Relaxed structures: C2/m Ni3Sn4(001) on Fm-3m TaN(100)

3 cells of Ni3Sn4(001) on 8 of TaN(100), with [130] along [001]; the film is strained by +2.4% and +2.3% in the plane and −1.7% along its normal. The learned potential PET-MAD placed the film on the substrate, for up to three pairs of terminations. DFT then relaxed up to 6 Å on each side of the interface, with the rest of the substrate held and the rest of the film rigid, and the same atoms of each slab alone.

The strained slab of C2/m Ni3Sn4(001) alone (27 Ni and 36 Sn atoms), relaxed in r2SCAN+rVV10:
63
Lattice="6.2063 6.2063 0 -6.2063 6.2063 0 0 0 25.92" pbc="T T F"
Sn -0.253 3.103 6.53
Sn -0.253 7.24 6.53
Sn -0.253 11.378 6.53
Ni -1.815 5.171 6.603
Ni 4.392 7.24 6.603
Ni -1.815 9.308 6.603
Sn 2.779 5.171 6.988
Sn -3.427 7.24 6.988
Sn 2.779 9.309 6.988
Ni 0.397 1.035 7.989
Ni 0.398 5.172 7.989
Ni 0.397 9.31 7.989
Sn -2.026 5.171 9.021
Sn 4.18 7.24 9.021
Sn -2.026 9.309 9.021
Sn 0.861 3.103 9.514
Sn 0.861 7.241 9.514
Sn 0.861 11.378 9.514
Ni 2.544 5.171 9.677
Ni -3.662 7.24 9.676
Ni 2.544 9.309 9.676
Ni 2.988 3.098 11.301
Ni -3.219 5.167 11.301
Ni 2.988 7.236 11.301
Sn -1.492 3.1 11.407
Sn 4.715 5.169 11.407
Sn -1.492 7.237 11.407
Sn 1.385 5.174 12.031
Sn -4.821 7.243 12.031
Sn 1.385 9.311 12.031
Ni -1.001 1.049 12.96
Ni -1.001 5.187 12.96
Ni -1.001 9.324 12.96
Sn 2.82 3.136 13.893
Sn -3.386 5.204 13.893
Sn 2.82 7.273 13.893
Sn -0.504 3.142 14.511
Sn -0.504 7.279 14.511
Sn -0.504 11.417 14.511
Ni 1.219 5.212 14.623
Ni -4.987 7.281 14.623
Ni 1.219 9.35 14.623
Ni 1.642 3.14 16.231
Ni -4.564 5.209 16.231
Ni 1.642 7.278 16.231
Sn -2.886 3.14 16.398
Sn 3.32 5.208 16.398
Sn -2.886 7.277 16.398
Sn 0.037 1.071 16.898
Sn 0.037 5.209 16.898
Sn 0.037 9.346 16.898
Ni -2.393 5.208 17.939
Ni 3.813 7.277 17.939
Ni -2.393 9.346 17.939
Sn 1.449 3.139 18.948
Sn -4.758 5.207 18.948
Sn 1.449 7.276 18.948
Ni -0.169 1.072 19.324
Ni -0.169 5.21 19.324
Ni -0.169 9.347 19.324
Sn -1.719 3.142 19.369
Sn 4.487 5.211 19.369
Sn -1.719 7.28 19.369
